Relaxed crystal structures

Zr5GaBi2 (P4/mmm), relaxed in r2SCAN+rVV10:
{"group": "P4/mmm", "cell": {"a": 5.256, "c": 6.384}, "sites": [["Zr", "1a", 0, 0, 0], ["Zr", "4i", 0, 0.5, 0.2482], ["Ga", "1c", 0.5, 0.5, 0], ["Bi", "1b", 0, 0, 0.5], ["Bi", "1d", 0.5, 0.5, 0.5]]}

Zr5GaBi2 (I4/mcm), relaxed in r2SCAN+rVV10:
{"group": "I4/mcm", "cell": {"a": 11.25, "c": 5.555}, "sites": [["Zr", "4b", 0, 0.5, 0.25], ["Zr", "16k", 0.074, 0.2105, 0], ["Ga", "4a", 0, 0, 0.25], ["Bi", "8h", 0.1649, 0.6649, 0]]}

Zr5GaBi2 (Cmcm), relaxed in r2SCAN+rVV10:
{"group": "Cmcm", "cell": {"a": 14.502, "b": 8.602, "c": 5.752}, "sites": [["Zr", "8e", 0.3399, 0, 0], ["Zr", "4c", 0, 0.2768, 0.25], ["Zr", "8g", 0.1143, 0.8676, 0.25], ["Ga", "4c", 0, 0.6101, 0.25], ["Bi", "8g", 0.3062, 0.6891, 0.25]]}

Zr5GaBi2 (Pnma), relaxed in r2SCAN+rVV10:
{"group": "Pnma", "cell": {"a": 10.981, "b": 8.777, "c": 7.439}, "sites": [["Zr", "8d", 0.0552, 0.0544, 0.1823], ["Zr", "4c", 0.2175, 0.25, 0.8336], ["Zr", "4c", 0.2953, 0.25, 0.3467], ["Zr", "4c", 0.0003, 0.25, 0.5249], ["Ga", "4c", 0.4702, 0.25, 0.6026], ["Bi", "8d", 0.3215, 0.006, 0.0668]]}

Zr5Bi2As (Pnma), no spin, relaxed in r2SCAN+rVV10:
{"group": "Pnma", "cell": {"a": 10.858, "b": 8.77, "c": 7.459}, "sites": [["Zr", "8d", 0.0521, 0.0541, 0.1841], ["Zr", "4c", 0.2246, 0.25, 0.824], ["Zr", "4c", 0.2961, 0.25, 0.3555], ["Zr", "4c", 0.0037, 0.25, 0.5294], ["As", "4c", 0.479, 0.25, 0.5958], ["Bi", "8d", 0.321, 0.0113, 0.0701]]}

Zr5Bi2As (I4/mcm), no spin, relaxed in r2SCAN+rVV10:
{"group": "I4/mcm", "cell": {"a": 11.205, "c": 5.544}, "sites": [["Zr", "4b", 0, 0.5, 0.25], ["Zr", "16k", 0.0724, 0.2079, 0], ["As", "4a", 0, 0, 0.25], ["Bi", "8h", 0.1659, 0.6659, 0]]}
